Relaxed structures from a DFT study of these cases:
- the reaction O-H* + MoCl5 → O-MoCl4* + HCl at a full inhibitor layer of trimethoxy(propyl)silane (bound by Si(nPr)(OMe)3 + H* → SiC5H13O2* + CH4O; 2.8 per nm²), less one molecule per cell, on amorphous SiO2 with 4.1 OH per nm²
- MoCl5 adsorbed on a full inhibitor layer of trimethoxy(propyl)silane (bound by Si(nPr)(OMe)3 + H* → SiC5H13O2* + CH4O; 2.8 per nm²), less one molecule per cell, on amorphous SiO2 with 4.1 OH per nm²
- the reaction O-H* + MoCl5 → O-MoCl4* + HCl at a full inhibitor layer of trimethoxy(propyl)silane (bound by Si(nPr)(OMe)3 + H* → SiC5H13O2* + CH4O; 2.8 per nm²) on amorphous SiO2 with 4.1 OH per nm²
- the reaction O-[C5H13O2Si]* + MoCl5 → O-MoCl4* + [C5H13O2Si]Cl at a full inhibitor layer of trimethoxy(propyl)silane (bound by Si(nPr)(OMe)3 + H* → SiC5H13O2* + CH4O; 2.8 per nm²), less one molecule per cell, on amorphous SiO2 with 4.1 OH per nm²
- the reaction O-[C5H13O2Si]* + MoCl5 → O-MoCl4* + [C5H13O2Si]Cl at a full inhibitor layer of trimethoxy(propyl)silane (bound by Si(nPr)(OMe)3 + H* → SiC5H13O2* + CH4O; 2.8 per nm²) on amorphous SiO2 with 4.1 OH per nm²
- MoCl5 adsorbed on a full inhibitor layer of trimethoxy(propyl)silane (bound by Si(nPr)(OMe)3 + H* → SiC5H13O2* + CH4O; 2.8 per nm²) on amorphous SiO2 with 4.1 OH per nm²

They can include metastable forms and reference structures, such as a clean host or a free molecule. Learned potentials proposed many of the starting structures, and made any amorphous part.

A slab (C20Cl5H60MoO68Si33, net moment 1 μB), relaxed in r2SCAN+rVV10 with the first 34 atoms held:
187
Lattice="12.0481 0 0 -0.1842 12.0409 0 0 0 32.5" pbc="T T F"
H 6.495 8.504 6
H 1.397 2.37 6.221
H 5.891 4.253 6.189
H 11.44 11.547 6.236
O 0.269 11.591 6.618
O 0.771 2.226 6.933
O 8.161 3.645 7.092
H 10.633 4.226 7.212
Si 6.606 3.958 7.436
Si 6.571 8.685 7.449
Si 0.771 0.764 7.654
O 7.192 10.182 7.744
H 2.94 4.14 7.884
Si 9.444 3.98 8.027
O 5.941 2.668 8.148
O 7.549 7.546 8.092
O 5.076 8.57 8.086
O 2.237 0.405 8.21
O 6.488 5.182 8.481
O 9.145 0.083 8.704
O 11.695 0.874 8.784
O 9.067 5.368 8.81
O 3.884 10.753 8.875
O 9.703 2.679 8.951
Si 7.654 6.183 8.968
Si 7.948 10.878 9.001
Si 3.326 0.06 9.347
Si 10.2 1.178 9.301
Si 4.285 9.267 9.312
O 8.806 9.659 9.647
O 2.968 8.441 9.835
O 6.863 11.426 10.101
O 5.329 9.28 10.562
O 2.308 11.819 10.685
Si 3.019 4.306 9.328
O 3.04 5.9 9.476
O 4.471 1.16 9.661
Si 5.361 2.511 9.659
O 4.375 3.736 9.994
O 1.79 3.621 10.138
O 7.316 6.466 10.517
Si 2.856 7.028 10.586
O 6.547 2.62 10.766
O 10.36 1.1 10.906
Si 9.198 9.48 11.214
O 1.41 6.775 11.287
O 10.672 10.056 11.467
O 11.746 3.29 11.577
O 4.126 7.053 11.61
Si 1.318 3.335 11.662
O 9.031 7.966 11.727
Si 7.114 11.486 11.716
O 9.05 3.179 11.754
Si 10.462 2.368 11.911
Si 4.991 8.409 11.93
Si 7.606 2.447 11.977
Si 7.693 7.073 11.963
Si 1.997 0.312 12.12
O 7.951 0.871 12.059
O 8.17 10.349 12.097
O 1.986 1.944 12.192
O 0.306 11.869 12.355
O 6.425 7.95 12.52
O 1.764 4.578 12.641
Si 1.206 6.116 12.764
Si 11.384 10.663 12.782
O 5.891 11.293 12.764
O 4.025 9.281 12.893
O 8.027 5.919 13.017
O 2.751 11.648 13.231
O 0.199 9.407 13.327
O 10.701 1.897 13.436
O 7.054 2.833 13.445
O 11.772 6.029 13.42
O 1.935 7.235 13.71
O 10.304 11.326 13.813
Si 3.351 10.322 13.942
H 9.978 3.912 14.192
Si 1.113 8.527 14.329
Si 5.912 11.363 14.409
Si 10.237 0.753 14.496
H 5.21 5.066 14.512
Si 8.569 5.657 14.53
H 4.498 3.443 14.572
O 9.183 4.157 14.671
Si 7.326 1.999 14.833
H 2.59 2.135 14.76
O 9.747 6.744 14.847
O 2.259 9.533 14.847
O 6.179 0.851 14.864
O 8.716 1.148 14.887
H 3.486 4.855 14.926
Si 11.327 6.487 14.946
C 4.488 4.435 15.035
O 4.494 10.808 14.957
H 4.177 7.666 15.129
O 7.046 10.432 15.079
H 1.016 2.691 15.361
O 0.085 7.845 15.374
C 1.947 2.183 15.638
O 7.388 5.742 15.606
H 9.909 9.636 15.553
H 6.952 6.614 15.726
O 11.119 0.838 15.831
O 6.054 8.036 15.895
O 11.743 5.322 15.987
O 1.715 0.856 16.093
O 7.057 2.919 16.114
C 4.669 7.76 16.097
Si 6.92 9.363 16.325
H 2.456 2.769 16.409
O 4.796 4.379 16.423
H 4.577 6.813 16.631
O 8.375 8.719 16.604
C 9.574 9.486 16.578
H 4.182 8.554 16.668
O 0.167 10.761 16.732
Si 0.318 0.351 16.77
H 4.483 1.337 16.822
H 9.692 2.738 17.025
H 9.434 10.467 17.049
Si 5.836 3.336 17.132
H 10.337 8.933 17.118
H 9.048 4.373 17.209
H 2 9.959 17.285
H 2.296 6.816 17.415
Si 11.668 5.29 17.633
H 0.562 8.971 17.626
C 0.96 9.986 17.623
C 4.994 1.784 17.683
C 9.581 3.571 17.719
H 5.179 10.426 17.716
H 5.778 1.062 17.942
H 1.875 4.412 17.925
H 6.202 6.063 17.906
C 6.227 10.136 17.862
O 10.871 6.682 17.961
H 6.762 11.072 18.066
O 10.867 3.989 18.174
H 9.942 0.78 18.366
H 0.129 2.128 18.355
C 1.287 5.193 18.421
H 7.824 5.591 18.435
C 2.088 6.497 18.443
C 0.046 1.041 18.462
H 3.14 2.489 18.55
O 6.411 4.071 18.47
H 8.996 3.253 18.584
C 6.757 5.444 18.611
H 0.928 10.385 18.642
H 2.951 12.002 18.571
H 3.997 5.546 18.797
H 5.986 8.189 18.776
C 4.019 1.911 18.855
H 1.484 7.295 18.888
H 9.476 7.701 19.045
H 10.687 10.577 19.044
H 0.863 0.744 19.125
C 10.74 0.708 19.113
C 6.37 9.177 19.054
C 3.389 6.349 19.219
C 10.321 7.033 19.221
H 3.979 7.269 19.206
H 7.434 9.026 19.259
C 3.593 0.547 19.373
H 1.135 4.836 19.448
H 6.515 5.754 19.629
H 4.476 2.485 19.669
H 4.278 12.034 19.733
H 9.968 6.153 19.765
H 11.065 7.555 19.833
C 10.514 11.374 19.769
H 10.512 1.473 19.863
Cl 7.476 1.269 20.138
H 2.884 0.621 20.201
H 4.586 9.741 20.151
H 9.543 11.187 20.236
H 3.185 6.098 20.263
C 5.661 9.644 20.317
H 11.277 11.29 20.548
H 6.032 10.62 20.643
H 5.81 8.939 21.138
Cl 8.683 4.042 21.273
Mo 6.95 2.616 21.828
Cl 5.517 4.33 21.806
Cl 5.228 1.204 22.455
Cl 7.911 2.267 23.813

A slab (C20Cl5H60MoO68Si33, net moment 1 μB), relaxed in r2SCAN+rVV10 with the first 34 atoms held:
187
Lattice="12.0481 0 0 -0.1842 12.0409 0 0 0 32.5" pbc="T T F"
H 6.495 8.504 6
H 1.397 2.37 6.221
H 5.891 4.253 6.189
H 11.44 11.547 6.236
O 0.269 11.591 6.618
O 0.771 2.226 6.933
O 8.161 3.645 7.092
H 10.633 4.226 7.212
Si 6.606 3.958 7.436
Si 6.571 8.685 7.449
Si 0.771 0.764 7.654
O 7.192 10.182 7.744
H 2.94 4.14 7.884
Si 9.444 3.98 8.027
O 5.941 2.668 8.148
O 7.549 7.546 8.092
O 5.076 8.57 8.086
O 2.237 0.405 8.21
O 6.488 5.182 8.481
O 9.145 0.083 8.704
O 11.695 0.874 8.784
O 9.067 5.368 8.81
O 3.884 10.753 8.875
O 9.703 2.679 8.951
Si 7.654 6.183 8.968
Si 7.948 10.878 9.001
Si 3.326 0.06 9.347
Si 10.2 1.178 9.301
Si 4.285 9.267 9.312
O 8.806 9.659 9.647
O 2.968 8.441 9.835
O 6.863 11.426 10.101
O 5.329 9.28 10.562
O 2.308 11.819 10.685
Si 3.014 4.306 9.327
O 3.032 5.9 9.47
O 4.469 1.161 9.66
Si 5.357 2.514 9.658
O 4.371 3.738 9.992
O 1.787 3.62 10.137
O 7.32 6.463 10.52
Si 2.851 7.026 10.582
O 6.541 2.624 10.763
O 10.354 1.103 10.906
Si 9.191 9.484 11.22
O 1.402 6.78 11.279
O 10.656 10.07 11.492
O 11.738 3.291 11.568
O 4.123 7.046 11.603
O 9.039 3.186 11.744
Si 1.31 3.336 11.659
O 9.027 7.969 11.733
Si 7.109 11.489 11.716
Si 10.45 2.377 11.908
Si 4.99 8.4 11.922
Si 7.6 2.45 11.973
Si 7.694 7.067 11.969
Si 1.988 0.316 12.115
O 7.946 0.874 12.05
O 8.159 10.349 12.102
O 1.984 1.948 12.194
O 0.294 11.884 12.344
O 6.42 7.94 12.521
O 1.742 4.583 12.637
Si 1.186 6.121 12.754
Si 11.38 10.68 12.801
O 5.885 11.298 12.764
O 4.018 9.278 12.873
O 8.032 5.915 13.026
O 2.725 11.636 13.232
O 0.206 9.423 13.328
O 10.686 1.912 13.433
O 7.045 2.832 13.439
O 11.746 6.056 13.399
O 1.923 7.231 13.703
Si 3.342 10.308 13.927
O 10.331 11.348 13.858
H 10.032 3.917 14.289
Si 1.109 8.525 14.324
H 5.361 4.851 14.441
Si 5.899 11.368 14.409
Si 10.224 0.784 14.509
H 4.417 3.344 14.49
Si 8.567 5.639 14.541
O 9.185 4.143 14.682
Si 7.306 1.991 14.824
H 3.609 4.898 14.766
O 2.264 9.518 14.846
O 6.142 0.858 14.864
O 8.682 1.122 14.855
H 1.229 2.238 14.912
C 4.532 4.339 14.934
Si 11.318 6.491 14.939
O 9.733 6.738 14.874
H 4.354 7.706 14.88
O 4.477 10.808 14.942
O 7.027 10.44 15.095
H 2.667 1.252 15.296
O 0.073 7.853 15.368
H 9.762 9.361 15.389
O 7.379 5.726 15.61
C 1.981 2.015 15.677
H 6.969 6.612 15.743
O 11.066 0.968 15.856
H 2.548 2.922 15.883
O 11.753 5.31 15.948
C 4.738 7.695 15.9
O 6.128 8.014 15.898
O 7.071 2.906 16.109
O 4.749 4.265 16.338
H 4.619 6.691 16.305
Si 6.864 9.407 16.371
H 4.166 8.403 16.504
C 9.575 9.493 16.453
H 9.588 10.56 16.684
O 0.319 11.065 16.65
O 8.332 8.903 16.821
O 1.374 1.594 16.89
Si 0.108 0.576 17.006
H 2.248 6.581 16.986
H 10.363 8.992 17.013
Si 5.879 3.388 17.129
H 4.766 1.198 17.212
H 9.377 2.895 17.261
H 0.895 9.227 17.335
H 9.055 4.63 17.362
H 2.172 10.462 17.378
C 1.105 10.277 17.537
H 4.895 10.349 17.512
Si 11.741 5.246 17.598
H 1.765 4.109 17.691
H 8.983 0.27 17.753
C 5.941 10.167 17.784
C 9.502 3.781 17.882
C 5.129 1.913 17.96
H 3.407 5.786 18.023
C 2.383 6.17 17.995
O 11.004 6.658 17.984
H 6.363 11.16 17.974
H 5.698 6.17 18.066
O 10.89 3.979 18.151
C 1.412 5.005 18.214
H 7.464 6.101 18.183
H 3.173 2.72 18.349
O 6.495 4.275 18.338
H 5.93 1.396 18.508
C 6.533 5.67 18.561
H 0.862 10.482 18.585
C 11.574 0.757 18.75
C 9.082 0.21 18.841
H 8.972 3.64 18.826
H 2.902 8.112 18.831
H 11.271 1.801 18.877
C 3.997 2.289 18.921
H 5.546 8.341 18.873
H 10.503 10.821 18.942
C 2.225 7.276 19.029
H 9.519 7.638 18.985
H 1.205 7.666 19.04
H 3.117 0.319 19.052
C 6.02 9.312 19.056
H 8.821 1.194 19.24
C 10.323 6.931 19.2
H 8.161 11.537 19.213
H 1.387 4.727 19.275
H 7.069 9.093 19.283
C 10.303 11.848 19.268
H 0.437 0.654 19.353
H 4.339 3.073 19.606
H 6.466 5.844 19.637
H 9.886 6.025 19.631
C 3.476 1.105 19.722
H 11.005 7.374 19.932
H 2.449 6.9 20.031
H 4.307 10.178 20.064
H 4.263 0.676 20.347
C 5.363 9.976 20.258
H 2.649 1.395 20.375
H 10.336 11.827 20.363
H 5.843 10.932 20.483
H 5.43 9.348 21.149
Cl 6.766 2.862 21.175
Cl 10.602 3.251 21.268
Cl 8.374 5.446 22.128
Mo 8.655 3.155 22.326
Cl 8.822 0.864 22.562
Cl 8.465 3.349 24.546

A slab (C20Cl5H60MoO68Si33, net moment 1 μB), relaxed in r2SCAN+rVV10 with the first 34 atoms held:
187
Lattice="12.0481 0 0 -0.1842 12.0409 0 0 0 32.5" pbc="T T F"
H 6.495 8.504 6
H 1.397 2.37 6.221
H 5.891 4.253 6.189
H 11.44 11.547 6.236
O 0.269 11.591 6.618
O 0.771 2.226 6.933
O 8.161 3.645 7.092
H 10.633 4.226 7.212
Si 6.606 3.958 7.436
Si 6.571 8.685 7.449
Si 0.771 0.764 7.654
O 7.192 10.182 7.744
H 2.94 4.14 7.884
Si 9.444 3.98 8.027
O 5.941 2.668 8.148
O 7.549 7.546 8.092
O 5.076 8.57 8.086
O 2.237 0.405 8.21
O 6.488 5.182 8.481
O 9.145 0.083 8.704
O 11.695 0.874 8.784
O 9.067 5.368 8.81
O 3.884 10.753 8.875
O 9.703 2.679 8.951
Si 7.654 6.183 8.968
Si 7.948 10.878 9.001
Si 3.326 0.06 9.347
Si 10.2 1.178 9.301
Si 4.285 9.267 9.312
O 8.806 9.659 9.647
O 2.968 8.441 9.835
O 6.863 11.426 10.101
O 5.329 9.28 10.562
O 2.308 11.819 10.685
Si 3.022 4.307 9.327
O 3.065 5.901 9.463
O 4.474 1.157 9.66
Si 5.363 2.509 9.66
O 4.374 3.73 9.997
O 1.788 3.639 10.142
O 7.313 6.467 10.516
Si 2.869 7.024 10.576
O 6.544 2.618 10.772
O 10.352 1.097 10.906
Si 9.196 9.473 11.214
O 1.417 6.772 11.26
O 10.668 10.053 11.459
O 11.738 3.284 11.57
O 4.129 7.053 11.609
Si 1.309 3.338 11.66
O 9.027 7.959 11.731
Si 7.112 11.479 11.719
O 9.044 3.174 11.761
Si 10.457 2.364 11.916
Si 4.99 8.411 11.932
Si 7.603 2.441 11.984
Si 7.687 7.067 11.966
Si 1.994 0.317 12.116
O 7.945 0.865 12.062
O 8.171 10.344 12.098
O 1.986 1.95 12.187
O 0.297 11.883 12.337
O 6.424 7.952 12.522
O 1.731 4.584 12.647
Si 1.185 6.127 12.733
Si 11.391 10.665 12.765
O 5.898 11.28 12.778
O 4.023 9.278 12.899
O 7.999 5.902 13.018
O 2.746 11.641 13.219
O 11.722 6.095 13.324
O 0.231 9.418 13.285
O 10.708 1.886 13.437
O 7.054 2.82 13.456
O 1.918 7.224 13.699
O 10.32 11.31 13.815
Si 3.341 10.321 13.942
H 10.03 3.936 14.314
Si 1.109 8.528 14.307
Si 5.907 11.349 14.425
Si 10.248 0.739 14.495
Si 8.543 5.642 14.531
H 4.577 3.441 14.59
H 5.149 5.116 14.586
O 9.169 4.147 14.682
H 2.919 1.954 14.794
Si 7.341 1.981 14.839
O 9.71 6.747 14.826
O 2.254 9.523 14.848
O 6.187 0.838 14.879
O 8.725 1.122 14.88
Si 11.293 6.511 14.863
H 3.453 4.749 15.008
O 4.478 10.814 14.96
H 1.278 2.565 15.09
C 4.488 4.409 15.093
H 4.14 7.61 15.123
O 7.018 10.406 15.118
O 0.045 7.861 15.327
C 2.112 2 15.524
O 7.367 5.723 15.613
H 6.91 6.585 15.726
H 9.777 9.794 15.662
O 1.735 0.666 15.839
O 11.124 0.828 15.837
O 11.741 5.307 15.845
O 6.01 8.002 15.895
O 7.099 2.896 16.128
C 4.621 7.737 16.093
H 2.474 2.528 16.413
Si 6.87 9.326 16.352
O 4.819 4.327 16.473
H 4.131 8.555 16.626
Si 0.379 0.299 16.673
H 4.516 6.809 16.66
O 8.324 8.689 16.654
C 9.521 9.465 16.668
O 0.116 10.711 16.728
H 4.562 1.282 16.912
H 10.322 8.835 17.044
H 9.895 2.762 17.162
Si 5.894 3.309 17.163
H 9.42 10.345 17.316
H 9.284 4.408 17.375
H 2.003 6.339 17.448
H 1.96 9.981 17.358
H 2.181 4.605 17.524
Si 11.882 5.344 17.486
H 0.551 8.924 17.618
C 0.904 9.956 17.644
H 5.133 10.446 17.723
C 5.084 1.752 17.754
C 9.867 3.612 17.845
O 11.064 6.696 17.909
C 6.146 10.064 17.893
H 5.883 1.046 18.01
C 1.615 5.441 17.951
H 6.028 6.03 18.037
O 11.202 4.028 18.149
H 6.746 10.939 18.175
H 0.377 2.139 18.254
H 7.747 5.702 18.301
C 0.363 1.048 18.356
O 6.495 4.056 18.482
H 3.23 2.434 18.638
C 6.738 5.449 18.628
H 10.288 0.906 18.736
H 5.601 8.144 18.728
H 0.803 10.34 18.665
H 9.374 3.321 18.776
H 9.404 7.437 18.842
H 3.152 11.93 18.769
H 1.297 0.78 18.859
C 4.135 1.895 18.945
C 6.162 9.033 19.034
C 10.335 6.929 19.104
C 11.224 0.646 19.24
H 7.19 8.692 19.189
H 3.653 6.782 19.296
H 3.99 5.052 19.368
H 11.019 11.598 19.368
C 3.771 0.54 19.533
C 1.882 5.546 19.457
H 10.097 5.994 19.618
H 4.595 2.514 19.724
H 6.621 5.706 19.682
C 3.345 5.841 19.762
H 10.913 7.567 19.778
H 4.668 0.046 19.91
H 1.58 4.614 19.946
H 1.255 6.334 19.89
Cl 7.698 1.331 20.063
H 4.533 9.807 20.242
C 5.588 9.546 20.347
H 3.065 0.623 20.363
H 11.237 2.41 20.493
C 11.283 1.324 20.603
H 6.117 10.441 20.688
H 3.524 5.926 20.836
H 0.171 1.082 21.113
H 5.669 8.792 21.133
H 10.463 1.013 21.254
Cl 8.772 4.151 21.343
Mo 7.211 2.529 21.862
Cl 5.663 4.145 21.992
Cl 5.61 1.019 22.56
Cl 8.368 2.087 23.725

A slab (C20H60O68Si33), relaxed in r2SCAN+rVV10 with the first 34 atoms held:
181
Lattice="12.0481 0 0 -0.1842 12.0409 0 0 0 30" pbc="T T F"
H 6.495 8.504 6
H 1.397 2.37 6.221
H 5.891 4.253 6.189
H 11.44 11.547 6.235
O 0.269 11.591 6.618
O 0.771 2.226 6.933
O 8.161 3.645 7.092
H 10.633 4.226 7.212
Si 6.606 3.958 7.436
Si 6.571 8.685 7.449
Si 0.771 0.764 7.654
O 7.192 10.182 7.744
H 2.94 4.14 7.884
Si 9.444 3.98 8.027
O 5.941 2.668 8.148
O 7.549 7.546 8.092
O 5.076 8.57 8.086
O 2.237 0.405 8.21
O 6.488 5.182 8.481
O 9.145 0.083 8.704
O 11.695 0.874 8.784
O 9.067 5.368 8.81
O 3.884 10.753 8.875
O 9.703 2.679 8.951
Si 7.654 6.183 8.968
Si 7.948 10.878 9.001
Si 3.326 0.06 9.346
Si 10.2 1.178 9.301
Si 4.285 9.267 9.312
O 8.806 9.659 9.647
O 2.968 8.441 9.835
O 6.863 11.426 10.101
O 5.329 9.28 10.562
O 2.308 11.819 10.685
Si 3.023 4.306 9.329
O 3.06 5.9 9.467
O 4.474 1.158 9.66
Si 5.365 2.508 9.663
O 4.377 3.731 9.996
O 1.792 3.635 10.147
O 7.308 6.468 10.514
Si 2.867 7.025 10.578
O 6.54 2.614 10.783
O 10.352 1.096 10.905
Si 9.193 9.471 11.214
O 1.416 6.775 11.264
O 10.666 10.049 11.459
O 11.735 3.284 11.567
O 4.128 7.053 11.61
Si 1.306 3.337 11.664
O 9.026 7.957 11.73
Si 7.112 11.479 11.719
O 9.043 3.171 11.765
Si 10.456 2.362 11.916
Si 4.991 8.41 11.933
Si 7.604 2.435 11.992
Si 7.686 7.064 11.963
Si 1.99 0.316 12.114
O 7.954 0.86 12.06
O 8.165 10.338 12.099
O 1.983 1.95 12.197
O 0.293 11.883 12.326
O 6.424 7.948 12.523
O 1.72 4.584 12.651
Si 1.177 6.127 12.735
Si 11.397 10.66 12.759
O 5.896 11.293 12.778
O 4.028 9.276 12.904
O 8.004 5.893 13.004
O 2.74 11.633 13.212
O 11.709 6.106 13.317
O 0.249 9.417 13.269
O 10.716 1.878 13.433
O 7.064 2.798 13.472
O 1.912 7.217 13.709
O 10.333 11.297 13.821
Si 3.337 10.319 13.943
H 10.071 3.959 14.345
Si 1.108 8.529 14.307
Si 5.908 11.343 14.425
Si 10.271 0.73 14.495
Si 8.542 5.631 14.519
H 4.621 3.349 14.666
O 9.187 4.146 14.67
H 5.142 5.04 14.656
O 9.694 6.752 14.827
O 6.206 0.822 14.911
O 8.747 1.099 14.886
H 3.2 1.653 14.906
Si 7.365 1.96 14.854
Si 11.279 6.525 14.855
O 2.255 9.518 14.853
H 4.15 7.546 15.048
O 4.471 10.825 14.958
H 3.463 4.624 15.093
O 7.006 10.369 15.098
H 1.663 2.503 15.169
C 4.508 4.314 15.168
O 0.028 7.876 15.32
C 2.374 1.791 15.604
O 7.352 5.701 15.586
H 6.894 6.563 15.698
H 9.708 9.772 15.68
O 1.779 0.52 15.821
O 11.169 0.829 15.824
O 11.73 5.322 15.837
O 5.99 7.969 15.877
C 4.6 7.684 16.032
O 7.156 2.877 16.145
Si 6.82 9.309 16.345
H 2.771 2.207 16.536
O 4.85 4.239 16.546
H 4.082 8.495 16.546
H 4.492 6.758 16.601
Si 0.406 0.26 16.662
O 8.266 8.689 16.716
C 9.474 9.448 16.694
O 0.066 10.677 16.753
H 10.275 8.806 17.048
H 9.824 2.848 17.167
Si 6.037 3.357 17.241
H 4.961 1.159 17.339
H 9.402 10.329 17.343
H 2.209 4.628 17.419
H 2.009 6.361 17.446
H 1.916 9.999 17.435
H 9.299 4.509 17.464
Si 11.902 5.34 17.472
H 0.539 8.882 17.605
H 5.02 10.468 17.577
C 0.85 9.925 17.675
C 6.014 10.08 17.826
C 9.864 3.672 17.881
C 1.643 5.431 17.906
O 11.085 6.685 17.927
H 6.026 6.15 18.021
C 5.355 1.857 18.088
O 11.231 4.021 18.136
H 7.78 5.995 18.147
H 6.603 10.955 18.127
H 0.508 2.125 18.218
C 0.419 1.039 18.332
O 6.717 4.235 18.426
H 10.323 1.008 18.608
H 6.2 1.339 18.562
C 6.831 5.641 18.553
H 3.416 2.621 18.665
H 5.371 8.196 18.667
H 0.692 10.273 18.701
H 9.399 3.37 18.82
H 1.317 0.714 18.868
H 9.537 7.488 18.987
C 5.93 9.08 18.988
C 4.289 2.161 19.144
H 3.507 0.142 19.23
C 11.219 0.731 19.172
H 4.078 5.174 19.172
C 10.452 6.923 19.173
H 6.937 8.721 19.227
H 10.957 11.692 19.343
C 1.945 5.45 19.409
H 3.586 6.857 19.35
H 6.768 5.893 19.614
C 3.389 5.838 19.696
H 10.197 5.988 19.68
H 4.673 2.906 19.847
H 1.729 4.463 19.831
H 11.105 7.512 19.824
C 3.858 0.92 19.913
H 1.274 6.15 19.919
H 4.252 9.97 20.032
C 5.276 9.649 20.238
H 11.297 2.541 20.349
H 4.698 0.503 20.473
C 11.227 1.463 20.508
H 3.056 1.138 20.622
H 5.824 10.52 20.604
H 3.619 5.798 20.763
H 5.242 8.91 21.041
H 0.039 1.16 21.111
H 10.324 1.259 21.087

A slab (C20H60O68Si33), relaxed in r2SCAN+rVV10 with the first 34 atoms held:
181
Lattice="12.0481 0 0 -0.1842 12.0409 0 0 0 30" pbc="T T F"
H 6.495 8.504 6
H 1.397 2.37 6.221
H 5.891 4.253 6.189
H 11.44 11.547 6.235
O 0.269 11.591 6.618
O 0.771 2.226 6.933
O 8.161 3.645 7.092
H 10.633 4.226 7.212
Si 6.606 3.958 7.436
Si 6.571 8.685 7.449
Si 0.771 0.764 7.654
O 7.192 10.182 7.744
H 2.94 4.14 7.884
Si 9.444 3.98 8.027
O 5.941 2.668 8.148
O 7.549 7.546 8.092
O 5.076 8.57 8.086
O 2.237 0.405 8.21
O 6.488 5.182 8.481
O 9.145 0.083 8.704
O 11.695 0.874 8.784
O 9.067 5.368 8.81
O 3.884 10.753 8.875
O 9.703 2.679 8.951
Si 7.654 6.183 8.968
Si 7.948 10.878 9.001
Si 3.326 0.06 9.346
Si 10.2 1.178 9.301
Si 4.285 9.267 9.312
O 8.806 9.659 9.647
O 2.968 8.441 9.835
O 6.863 11.426 10.101
O 5.329 9.28 10.562
O 2.308 11.819 10.685
Si 3.019 4.306 9.328
O 3.04 5.9 9.473
O 4.471 1.161 9.66
Si 5.362 2.511 9.661
O 4.376 3.736 9.994
O 1.79 3.622 10.138
O 7.314 6.466 10.517
Si 2.855 7.027 10.584
O 6.544 2.616 10.772
O 10.359 1.103 10.906
Si 9.191 9.48 11.217
O 1.407 6.774 11.283
O 10.662 10.058 11.473
O 11.742 3.293 11.573
O 4.123 7.052 11.609
Si 1.314 3.336 11.661
O 9.026 7.965 11.729
Si 7.11 11.489 11.715
O 9.044 3.181 11.755
Si 10.458 2.372 11.91
Si 4.988 8.408 11.929
Si 7.604 2.444 11.984
Si 7.689 7.07 11.964
Si 1.992 0.313 12.117
O 7.957 0.869 12.058
O 8.158 10.345 12.098
O 1.982 1.945 12.191
O 0.299 11.873 12.345
O 6.42 7.947 12.522
O 1.758 4.58 12.64
Si 1.201 6.117 12.76
Si 11.381 10.668 12.784
O 5.879 11.312 12.755
O 4.02 9.285 12.886
O 8.023 5.913 13.016
O 2.735 11.648 13.237
O 0.201 9.413 13.323
O 10.699 1.903 13.435
O 11.765 6.034 13.412
O 7.054 2.821 13.454
O 1.931 7.236 13.705
O 10.309 11.333 13.821
Si 3.346 10.32 13.939
H 9.99 3.916 14.215
Si 1.111 8.528 14.325
Si 5.909 11.361 14.401
Si 10.243 0.762 14.501
H 5.264 4.974 14.506
Si 8.565 5.653 14.529
H 4.463 3.391 14.601
O 9.183 4.156 14.675
Si 7.328 1.992 14.846
H 2.46 2.083 14.795
O 9.74 6.746 14.841
O 2.258 9.531 14.846
O 6.184 0.84 14.884
O 8.72 1.144 14.893
H 3.529 4.865 14.91
Si 11.319 6.49 14.938
C 4.506 4.394 15.038
O 7.043 10.407 15.037
O 4.491 10.808 14.95
H 4.203 7.7 15.095
O 0.079 7.847 15.368
H 0.979 2.762 15.503
H 9.903 9.577 15.485
O 7.381 5.735 15.602
C 1.917 2.241 15.728
H 6.947 6.607 15.736
O 11.137 0.865 15.826
O 6.061 8.029 15.927
O 11.735 5.324 15.979
O 7.068 2.914 16.125
C 4.667 7.773 16.079
O 1.695 0.982 16.347
Si 6.925 9.371 16.311
H 2.526 2.872 16.379
O 4.796 4.353 16.43
C 9.584 9.477 16.521
H 4.545 6.819 16.595
H 4.175 8.566 16.647
O 8.378 8.727 16.601
O 0.189 10.799 16.736
Si 0.266 0.385 16.851
H 9.461 10.479 16.949
H 4.695 1.259 17.118
H 9.682 2.697 17.13
H 10.352 8.942 17.073
Si 5.894 3.393 17.171
H 9.065 4.347 17.231
H 2.086 10.186 17.325
H 2.251 6.906 17.411
H 0.77 9.002 17.503
Si 11.67 5.303 17.625
C 1.036 10.054 17.603
H 5.205 10.532 17.647
C 9.595 3.569 17.779
C 6.243 10.216 17.811
C 5.106 1.891 17.915
H 1.899 4.486 17.898
O 10.842 6.679 17.944
H 6.152 6.207 17.961
H 6.806 11.145 17.972
O 10.899 3.992 18.182
H 9.753 0.563 18.305
H 7.843 5.801 18.265
H 5.907 1.3 18.379
O 6.517 4.215 18.424
C 1.294 5.246 18.406
C 2.057 6.571 18.437
H 11.921 2.042 18.526
H 3.179 2.69 18.475
C 11.878 0.948 18.557
C 6.816 5.59 18.569
H 0.903 10.353 18.648
H 9.022 3.309 18.668
H 4.002 5.683 18.762
H 5.882 8.35 18.844
H 3.145 0.212 18.925
H 1.433 7.347 18.893
C 4.024 2.189 18.957
H 9.493 7.734 19.05
H 10.633 10.396 18.958
C 10.507 0.504 19.099
C 6.347 9.319 19.052
C 3.367 6.454 19.204
C 10.326 7.047 19.212
H 3.92 7.396 19.208
H 7.402 9.101 19.246
H 0.621 0.645 19.251
H 1.157 4.874 19.429
H 6.684 5.857 19.62
C 3.529 0.929 19.656
H 4.411 2.893 19.7
C 10.33 11.142 19.694
H 9.961 6.176 19.766
H 11.092 7.553 19.809
H 10.18 1.212 19.867
H 4.641 10.105 20.129
H 9.338 10.861 20.059
H 4.343 0.446 20.2
H 3.179 6.172 20.243
C 5.706 9.926 20.291
H 2.732 1.149 20.37
H 6.165 10.887 20.537
H 11.024 11.082 20.536
H 5.81 9.271 21.158
